Relaxed surfaces of Ba4Zr3O10 (I4/mmm)

Miller indices refer to the conventional cell with roughly a = 4.3 Å, c = 30.6 Å. A slab's termination, or an adsorbate's site, needn't be the most stable one. Unless it was free, the lattice is the bulk crystal's, which may come from another functional.

A (001) slab (4 Ba, 10 O and 3 Zr atoms), relaxed in r2SCAN+rVV10:
17
Lattice="4.1915 0 0 0 4.1915 0 0 0 28.4151" pbc="T T F"
O 0 0 7.924
Ba 2.096 2.096 8.07
Zr 0 0 9.965
O 2.096 0 9.995
O 0 2.096 9.995
O 0 0 12.111
Ba 2.096 2.096 12.137
Zr 0 0 14.208
O 2.096 0 14.208
O 0 2.096 14.208
O 0 0 16.304
Ba 2.096 2.096 16.278
O 2.096 0 18.42
O 0 2.096 18.42
Zr 0 0 18.45
Ba 2.096 2.096 20.345
O 0 0 20.492

A (001) slab (8 Ba, 20 O and 6 Zr atoms), relaxed in r2SCAN+rVV10 with the first 20 atoms held:
34
Lattice="4.1915 0 0 0 4.1915 0 0 0 43.4949" pbc="T T F"
Zr 0 0 14.208
O 2.096 0 14.208
O 0 2.096 14.208
O 0 0 16.305
Ba 2.096 2.096 16.286
Zr 0 0 18.427
O 2.096 0 18.399
O 0 2.096 18.399
Ba 2.096 2.096 20.354
O 0 0 20.515
O 2.096 2.096 22.98
Ba 0 0 23.141
O 2.096 0 25.096
O 0 2.096 25.096
Zr 2.096 2.096 25.068
Ba 0 0 27.208
O 2.096 2.096 27.19
O 2.096 0 29.287
O 0 2.096 29.287
Zr 2.096 2.096 29.287
O 0 0 7.926
Ba 2.096 2.096 8.072
Zr 0 0 9.967
O 2.096 0 9.997
O 0 2.096 9.997
O 0 0 12.113
Ba 2.096 2.096 12.14
Ba 0 0 31.355
O 2.096 2.096 31.382
O 2.096 0 33.497
O 0 2.096 33.497
Zr 2.096 2.096 33.528
Ba 0 0 35.423
O 2.096 2.096 35.569
